Relaxed structures: Fm-3m NbC(100) on P21/c Ca3WO6(10-1)

9 cells of NbC(100) on 2 of Ca3WO6(10-1), with [02-1] along [111]; the film is strained by +4.3% and −1.5% in the plane and −0.3% along its normal. The learned potential PET-MAD placed the film on the substrate, for up to three pairs of terminations. DFT then relaxed up to 6 Å on each side of the interface, with the rest of the substrate held and the rest of the film rigid, and the same atoms of each slab alone.

The interface (54 C, 42 Ca, 54 Nb, 84 O and 14 W atoms), relaxed in r2SCAN+rVV10:
248
Lattice="5.8114 7.9672 0 -5.8114 7.9672 0 0 0 44.8" pbc="T T F"
O -3.443 8.032 6.643
O 2.368 8.032 6.643
O -0.293 5.626 6.827
O -0.293 13.593 6.827
O 1.776 3.937 6.861
O 1.776 11.904 6.861
O -0.35 2.254 7.241
O -0.35 10.221 7.241
Ca -2.667 6.053 7.285
Ca 3.144 6.053 7.285
Ca -5.477 7.88 7.312
Ca 0.334 7.88 7.312
Ca -2.709 9.96 7.395
Ca 3.102 9.96 7.395
W 0.11 4.008 7.633
W 0.11 11.975 7.633
O -1.666 4.223 8.453
O -1.666 12.19 8.453
O -1.643 7.486 8.881
O 4.168 7.486 8.881
O 0.798 4.117 9.329
O -4.42 7.255 9.343
O 1.391 7.255 9.343
O 0.798 12.084 9.329
O -3.268 9.65 9.626
O 2.544 9.65 9.626
Ca -0.337 5.964 10.268
W -2.881 7.864 10.27
W 2.931 7.864 10.27
Ca -2.907 11.887 10.293
Ca 2.905 11.887 10.293
Ca -0.337 13.931 10.268
Ca 0.384 1.937 10.571
Ca 0.384 9.904 10.571
O -2.578 6.092 10.973
O 3.233 6.092 10.973
O -1.314 8.499 11.285
O 4.498 8.499 11.285
O -1.048 3.485 11.54
O -1.048 11.452 11.54
O -3.922 8.296 11.885
O 1.89 8.296 11.885
O 1.604 3.344 12.157
O 1.604 11.311 12.157
O 0.311 5.707 12.435
O 0.311 13.674 12.435
Ca -2.558 9.842 12.982
Ca 3.253 9.842 12.982
W 0 3.916 13.074
Ca 0 7.899 13.074
W 0 11.883 13.074
Ca 0 15.867 13.074
Ca -3.253 5.956 13.166
Ca 2.558 5.956 13.166
O -0.311 2.125 13.713
O -0.311 10.092 13.713
O -1.604 4.488 13.991
O -1.604 12.455 13.991
O -1.89 7.502 14.262
O 3.922 7.502 14.262
O 1.016 4.33 14.644
O 1.016 12.297 14.644
O -4.51 7.344 14.916
O 1.302 7.344 14.916
O -3.217 9.707 15.194
O 2.595 9.707 15.194
Ca -0.348 5.876 15.741
Ca -0.348 13.843 15.741
W -2.906 7.916 15.833
W 2.906 7.916 15.833
Ca -2.906 11.9 15.833
Ca 2.906 11.9 15.833
Ca 0.348 1.99 15.925
Ca 0.348 9.957 15.925
O -2.595 6.125 16.472
O 3.217 6.125 16.472
O -1.302 8.488 16.75
O 4.51 8.488 16.75
O -1.016 3.536 17.022
O -1.016 11.503 17.022
O -3.921 8.33 17.404
O 1.89 8.33 17.404
O 1.604 3.378 17.675
O 1.604 11.345 17.675
O 0.311 5.741 17.953
O 0.311 13.708 17.953
Ca -2.558 9.876 18.5
Ca 3.253 9.876 18.5
W 0 3.95 18.592
Ca 0 7.933 18.592
W 0 11.917 18.592
Ca 0 15.9 18.592
Ca -3.253 5.99 18.684
Ca 2.558 5.99 18.684
O -0.311 2.159 19.231
O -0.311 10.126 19.231
O -1.604 4.522 19.509
O -1.604 12.489 19.509
O -1.89 7.536 19.781
O 3.921 7.536 19.781
O 1.032 12.364 20.145
O 1.019 4.36 20.169
O -4.487 7.268 20.305
O 1.31 7.365 20.41
O -3.125 9.732 20.71
O 2.562 9.789 20.724
Ca -2.888 3.979 21.218
Ca -0.312 6.015 21.239
Ca -0.338 13.858 21.209
W -2.999 7.913 21.336
Ca 0.353 2.071 21.404
W 2.914 7.983 21.379
Ca -2.741 11.904 21.451
Ca 0.196 9.786 21.557
O 3.29 6.186 21.998
O -2.814 6.09 22.092
O -1.361 8.234 22.268
O 4.492 8.578 22.261
O -1.092 3.592 22.629
O -4.23 8.469 22.637
O -0.674 11.619 22.714
O 1.812 8.431 22.837
O 1.478 3.482 22.948
O 0.649 5.802 23.749
W 0.05 4.06 24.035
Ca 3.192 9.943 23.963
Ca -3.637 5.496 24.305
Ca 2.948 6.229 24.254
Ca -0.956 7.397 24.34
Ca -5.721 7.973 24.332
Ca -3.161 9.85 24.271
O 1.456 11.304 24.608
O -0.169 13.602 24.646
O 0.203 2.336 24.813
O -1.549 4.819 24.789
O -0.863 9.678 24.758
W -0.478 11.588 24.784
O -2.4 11.983 24.818
O -3.279 7.614 24.881
O 3.796 8.18 24.943
C 0.78 4.492 26.707
C 1.431 8.894 26.83
C -0.49 11.583 26.807
C -1.832 2.692 26.878
Nb 2.883 4.07 26.936
C -3.743 5.364 26.898
C 3.347 6.227 26.911
C -1.122 7.144 26.868
Nb -3.333 7.591 26.897
C -5.664 8.011 26.895
Nb 3.601 8.415 26.902
C -3.107 9.819 26.885
Nb 0.369 2.221 26.993
Nb -1.401 4.933 26.965
Nb -0.752 9.319 26.963
Nb 1.859 11.085 26.954
Nb -0.188 13.851 26.961
Nb 1.084 6.716 27.106
C 0.45 2.252 29.133
Nb -1.83 2.683 29.144
Nb 0.771 4.435 29.129
C -1.492 4.926 29.118
Nb -3.775 5.372 29.107
Nb 3.427 6.243 29.146
C 1.1 6.69 29.123
Nb -1.218 7.157 29.145
C -3.413 7.582 29.119
Nb -5.627 8.026 29.133
C 3.683 8.454 29.128
C -0.831 9.352 29.118
Nb -3.082 9.798 29.111
C 1.766 11.126 29.098
Nb -0.49 11.554 29.071
C -2.776 12.002 29.097
C -0.181 13.783 29.113
Nb 1.421 8.937 29.164
Nb 0.462 2.263 31.326
Nb -1.465 4.926 31.311
Nb 1.104 6.69 31.322
Nb -3.401 7.575 31.334
Nb 3.676 8.45 31.338
Nb -0.826 9.345 31.318
Nb 1.737 11.134 31.315
C -0.509 11.561 31.345
Nb -2.765 12.003 31.315
Nb -0.196 13.777 31.319
C -1.799 2.706 31.369
C 0.787 4.476 31.353
C -3.733 5.363 31.364
C 3.362 6.245 31.37
C -1.151 7.139 31.371
C -5.674 8.02 31.372
C 1.43 8.905 31.371
C -3.088 9.792 31.361
C 0.461 2.265 33.573
Nb -1.799 2.708 33.573
Nb 0.783 4.478 33.573
C -1.476 4.921 33.573
Nb -3.736 5.364 33.573
Nb 3.366 6.249 33.573
C 1.106 6.691 33.573
Nb -1.154 7.134 33.573
C -3.414 7.577 33.573
Nb -5.674 8.019 33.573
C 3.689 8.462 33.573
Nb 1.429 8.905 33.573
C -0.831 9.347 33.573
Nb -3.091 9.79 33.573
C 1.752 11.118 33.573
Nb -0.508 11.56 33.573
C -2.768 12.003 33.573
C -0.185 13.773 33.573
Nb 0.46 2.266 35.763
C -1.8 2.708 35.825
C 0.783 4.478 35.825
Nb -1.477 4.922 35.763
C -3.737 5.364 35.825
C 3.366 6.249 35.825
Nb 1.106 6.692 35.763
C -1.154 7.134 35.825
Nb -3.414 7.578 35.763
C -5.674 8.019 35.825
Nb 3.689 8.463 35.763
C 1.429 8.905 35.825
Nb -0.831 9.348 35.763
C -3.091 9.79 35.825
Nb 1.752 11.119 35.763
C -0.508 11.56 35.825
Nb -2.768 12.004 35.763
Nb -0.186 13.774 35.763
Nb -1.799 2.711 37.877
Nb 0.784 4.482 37.877
Nb -3.736 5.367 37.877
Nb 3.367 6.252 37.877
Nb -1.153 7.138 37.877
Nb -5.673 8.023 37.877
Nb 1.43 8.908 37.877
Nb -3.09 9.793 37.877
Nb -0.507 11.564 37.877
C 0.463 2.265 38.08
C -1.474 4.921 38.08
C 1.109 6.692 38.08
C -3.411 7.577 38.08
C 3.692 8.462 38.08
C -0.828 9.348 38.08
C 1.754 11.118 38.08
C -2.765 12.003 38.08
C -0.183 13.774 38.08

The strained slab of Fm-3m NbC(100) alone (54 C and 54 Nb atoms), relaxed in r2SCAN+rVV10:
108
Lattice="5.8114 7.9672 0 -5.8114 7.9672 0 0 0 25.6" pbc="T T F"
C -1.744 2.73 7.206
C 0.839 4.5 7.206
C -3.681 5.386 7.206
C 3.422 6.271 7.206
C -1.098 7.156 7.206
C -5.618 8.041 7.206
C 1.484 8.927 7.206
C -3.035 9.812 7.206
C -0.453 11.582 7.206
Nb 0.516 2.287 7.38
Nb -1.421 4.943 7.38
Nb 1.162 6.714 7.38
Nb -3.358 7.599 7.38
Nb 3.744 8.484 7.38
Nb -0.776 9.369 7.38
Nb 1.807 11.14 7.38
Nb -2.713 12.025 7.38
Nb -0.13 13.796 7.38
C 0.516 2.288 9.439
C -1.421 4.943 9.439
C 1.162 6.714 9.439
C -3.358 7.599 9.439
C 3.744 8.484 9.439
C -0.775 9.37 9.439
C 1.807 11.14 9.439
C -2.713 12.025 9.439
C -0.13 13.796 9.439
Nb -1.745 2.731 9.507
Nb 0.838 4.501 9.507
Nb -3.682 5.386 9.507
Nb 3.421 6.272 9.507
Nb -1.099 7.157 9.507
Nb -5.619 8.042 9.507
Nb 1.484 8.927 9.507
Nb -3.036 9.813 9.507
Nb -0.453 11.583 9.507
Nb 0.511 2.291 11.666
C -1.749 2.733 11.717
C 0.834 4.504 11.717
Nb -1.426 4.947 11.666
C -3.686 5.389 11.717
C 3.417 6.274 11.717
Nb 1.157 6.717 11.666
C -1.103 7.16 11.717
Nb -3.363 7.602 11.666
C -5.623 8.045 11.717
Nb 3.74 8.488 11.666
C 1.48 8.93 11.717
Nb -0.78 9.373 11.666
C -3.04 9.815 11.717
Nb 1.803 11.143 11.666
C -0.457 11.586 11.717
Nb -2.717 12.029 11.666
Nb -0.134 13.799 11.666
C 0.516 2.287 13.918
Nb -1.744 2.729 13.918
Nb 0.839 4.5 13.918
C -1.421 4.943 13.918
Nb -3.681 5.385 13.918
Nb 3.422 6.27 13.918
C 1.162 6.713 13.918
Nb -1.098 7.156 13.918
C -3.358 7.598 13.918
Nb -5.618 8.041 13.918
C 3.745 8.483 13.918
Nb 1.485 8.926 13.918
C -0.775 9.369 13.918
Nb -3.035 9.811 13.918
C 1.808 11.139 13.918
Nb -0.452 11.582 13.918
C -2.712 12.024 13.918
C -0.129 13.795 13.918
Nb 0.516 2.288 16.108
Nb -1.421 4.943 16.108
Nb 1.161 6.714 16.108
Nb -3.358 7.599 16.108
Nb 3.744 8.484 16.108
Nb -0.776 9.37 16.108
Nb 1.807 11.14 16.108
Nb -2.713 12.025 16.108
Nb -0.13 13.796 16.108
C -1.744 2.729 16.17
C 0.839 4.5 16.17
C -3.681 5.385 16.17
C 3.421 6.27 16.17
C -1.098 7.156 16.17
C -5.618 8.041 16.17
C 1.484 8.926 16.17
C -3.035 9.811 16.17
C -0.453 11.582 16.17
Nb -1.743 2.733 18.221
Nb 0.84 4.503 18.221
Nb -3.68 5.388 18.221
Nb 3.422 6.274 18.221
Nb -1.097 7.159 18.221
Nb -5.617 8.044 18.221
Nb 1.485 8.93 18.221
Nb -3.034 9.815 18.221
Nb -0.452 11.585 18.221
C 0.519 2.287 18.425
C -1.418 4.943 18.425
C 1.165 6.713 18.425
C -3.355 7.599 18.425
C 3.747 8.484 18.425
C -0.773 9.369 18.425
C 1.81 11.14 18.425
C -2.71 12.025 18.425
C -0.127 13.795 18.425

The interface (54 C, 42 Ca, 54 Nb, 84 O and 14 W atoms), relaxed in r2SCAN+rVV10:
248
Lattice="5.8114 7.9672 0 -5.8114 7.9672 0 0 0 46.08" pbc="T T F"
O -1.133 3.481 7.015
O -1.133 11.448 7.015
O 1.676 3.552 7.622
O 1.676 11.519 7.622
O 0.28 5.779 7.984
O 0.28 13.746 7.984
W 0.022 3.929 8.284
W 0.022 11.896 8.284
Ca -0.103 7.863 8.625
Ca 5.709 7.863 8.625
Ca -2.519 10.294 8.554
Ca 3.292 10.294 8.554
Ca -3.328 5.66 8.811
Ca 2.484 5.66 8.811
O -0.234 2.057 9.014
O -0.234 10.024 9.014
O -1.617 4.346 9.501
O -2.108 7.559 9.467
O 3.703 7.559 9.467
O -1.617 12.313 9.501
O 1.029 4.245 10.11
O 1.029 12.212 10.11
O -4.594 7.358 10.348
O 1.217 7.358 10.348
O -3.225 9.721 10.645
O 2.586 9.721 10.645
Ca -0.326 5.728 11.128
Ca -0.326 13.696 11.128
Ca 0.319 2.082 11.218
W -2.935 7.927 11.221
W 2.876 7.927 11.221
Ca 0.319 10.049 11.218
Ca -2.933 11.89 11.333
Ca 2.878 11.89 11.333
O -2.6 6.125 11.804
O 3.211 6.125 11.804
O -1.306 8.452 12.065
O 4.505 8.452 12.065
O -1.035 3.496 12.463
O -1.035 11.463 12.463
O -3.922 8.296 12.807
O 1.89 8.296 12.807
O 1.604 3.344 13.079
O 1.604 11.311 13.079
O 0.311 5.707 13.357
O 0.311 13.674 13.357
Ca -2.558 9.842 13.904
Ca 3.253 9.842 13.904
W 0 3.916 13.996
Ca 0 7.899 13.996
W 0 11.883 13.996
Ca 0 15.867 13.996
Ca -3.253 5.956 14.088
Ca 2.558 5.956 14.088
O -0.311 2.125 14.635
O -0.311 10.092 14.635
O -1.604 4.488 14.913
O -1.604 12.455 14.913
O -1.89 7.502 15.184
O 3.922 7.502 15.184
O 1.016 4.33 15.566
O 1.016 12.297 15.566
O -4.51 7.344 15.838
O 1.302 7.344 15.838
O -3.217 9.707 16.116
O 2.595 9.707 16.116
Ca -0.348 5.876 16.663
Ca -0.348 13.843 16.663
Ca 0.348 1.99 16.847
W -2.906 7.916 16.755
W 2.906 7.916 16.755
Ca 0.348 9.957 16.847
Ca -2.906 11.9 16.755
Ca 2.906 11.9 16.755
O -2.595 6.125 17.394
O 3.217 6.125 17.394
O -1.302 8.488 17.672
O 4.51 8.488 17.672
O -1.016 3.536 17.943
O -1.016 11.503 17.943
O -3.921 8.33 18.325
O 1.89 8.33 18.325
O 1.604 3.378 18.596
O 1.604 11.345 18.596
O 0.311 5.741 18.875
O 0.311 13.708 18.875
Ca -2.558 9.876 19.422
Ca 3.253 9.876 19.422
W 0 3.95 19.514
Ca 0 7.933 19.514
W 0 11.917 19.514
Ca 0 15.9 19.514
Ca -3.253 5.99 19.606
Ca 2.558 5.99 19.606
O -0.311 2.159 20.153
O -0.311 10.126 20.153
O -1.604 4.522 20.431
O -1.604 12.489 20.431
O -1.89 7.536 20.702
O 3.921 7.536 20.702
O 1.066 4.427 21.02
O 1.059 12.307 21.025
O -4.445 7.33 21.376
O 1.236 7.515 21.418
O -3.202 9.702 21.605
O 2.715 9.735 21.803
Ca -0.407 13.874 22.01
Ca -2.906 11.837 22.189
Ca -0.162 5.784 22.348
W -2.847 7.944 22.303
W 2.9 7.899 22.298
Ca 0.344 9.917 22.301
Ca 0.288 1.906 22.429
Ca 2.801 12.057 22.403
O 3.044 6.068 22.762
O -2.293 6.225 22.97
O -0.927 11.68 23.207
O 4.521 8.283 23.348
O -1.325 8.66 23.341
O 1.018 13.483 23.648
O -1.035 3.555 23.665
O 1.374 3.476 23.789
O -3.944 8.387 23.809
O 1.896 8.15 23.984
O 1.493 10.952 24.136
W 0.085 12.196 24.684
Ca 3.384 9.84 24.81
Ca 2.499 6.092 25.05
Ca -2.946 10.089 25.123
Ca 0.314 15.365 25.064
Ca -2.525 5.613 25.202
O 0.002 5.713 25.214
Ca -0.011 8.485 25.197
O -1.145 13.54 25.172
W 0.173 3.767 25.277
O 0.338 1.905 25.72
O -0.685 10.698 25.751
O 2.046 4.095 25.946
O -1.71 3.65 25.951
O 1.264 12.999 26.003
C 0.2 3.879 27.848
C 2.168 6.508 27.798
C -4.96 7.399 27.811
C -0.417 8.283 27.78
C 4.062 9.147 27.811
Nb 0.442 1.606 27.934
C -2.344 5.656 27.905
C -3.011 10.03 27.868
Nb -0.653 10.51 27.93
C 1.52 10.915 27.916
Nb -2.123 3.414 27.971
Nb 2.546 4.296 27.952
Nb -0.07 6.088 28.004
Nb -2.695 7.845 28.015
C -1.08 12.702 27.958
Nb 1.14 13.156 27.992
Nb 4.397 6.927 28.067
Nb 1.879 8.712 28.069
C 0.54 1.642 30.098
C -2.045 3.419 30.136
Nb 0.214 3.836 30.111
C 2.474 4.284 30.124
Nb -2.366 5.602 30.142
C -0.113 6.067 30.093
C 4.402 6.95 30.113
C -2.69 7.841 30.083
Nb -0.45 8.306 30.134
C 1.844 8.714 30.11
Nb -3.045 10.072 30.113
C -0.751 10.48 30.117
Nb 2.134 6.452 30.151
Nb -4.937 7.406 30.151
Nb 4.129 9.219 30.154
Nb 1.519 10.954 30.186
Nb -1.072 12.651 30.182
C 1.187 13.163 30.162
Nb 0.534 1.649 32.313
Nb -2.049 3.416 32.34
Nb 2.477 4.29 32.338
Nb -0.096 6.061 32.308
Nb 4.415 6.952 32.327
Nb -2.687 7.836 32.336
Nb 1.82 8.712 32.334
Nb -0.751 10.487 32.338
Nb 1.179 13.149 32.345
C 0.216 3.855 32.357
C -2.367 5.627 32.374
C 2.156 6.506 32.368
C -4.949 7.396 32.376
C -0.43 8.277 32.365
C 4.083 9.162 32.372
C -3.012 10.047 32.367
C 1.509 10.931 32.389
C -1.075 12.703 32.39
C 0.538 1.639 34.58
C -2.045 3.409 34.58
Nb 0.215 3.852 34.58
C 2.475 4.295 34.58
Nb -2.368 5.622 34.58
C -0.107 6.065 34.58
Nb 2.152 6.508 34.58
C 4.412 6.95 34.58
Nb -4.95 7.393 34.58
C -2.69 7.836 34.58
Nb -0.43 8.278 34.58
C 1.83 8.721 34.58
Nb 4.09 9.163 34.58
Nb -3.013 10.049 34.58
C -0.753 10.491 34.58
Nb 1.507 10.934 34.58
Nb -1.076 12.704 34.58
C 1.184 13.147 34.58
Nb 0.539 1.64 36.77
Nb -2.044 3.41 36.77
C 0.216 3.852 36.832
Nb 2.476 4.295 36.77
C -2.367 5.623 36.832
Nb -0.107 6.066 36.77
C 2.153 6.508 36.832
Nb 4.413 6.951 36.77
C -4.95 7.393 36.832
Nb -2.69 7.837 36.77
C -0.43 8.278 36.832
Nb 1.83 8.722 36.77
C 4.09 9.164 36.832
C -3.013 10.049 36.832
Nb -0.753 10.492 36.77
C 1.507 10.934 36.832
C -1.075 12.704 36.832
Nb 1.184 13.148 36.77
Nb 0.215 3.855 38.884
Nb -2.368 5.626 38.884
Nb 2.152 6.511 38.884
Nb -4.951 7.396 38.884
Nb -0.431 8.282 38.884
Nb 4.089 9.167 38.884
Nb -3.014 10.052 38.884
Nb 1.506 10.937 38.884
Nb -1.076 12.708 38.884
C 0.536 1.639 39.088
C -2.047 3.41 39.088
C 2.473 4.295 39.088
C -0.11 6.065 39.088
C 4.41 6.951 39.088
C -2.693 7.836 39.088
C 1.827 8.721 39.088
C -0.756 10.492 39.088
C 1.181 13.147 39.088
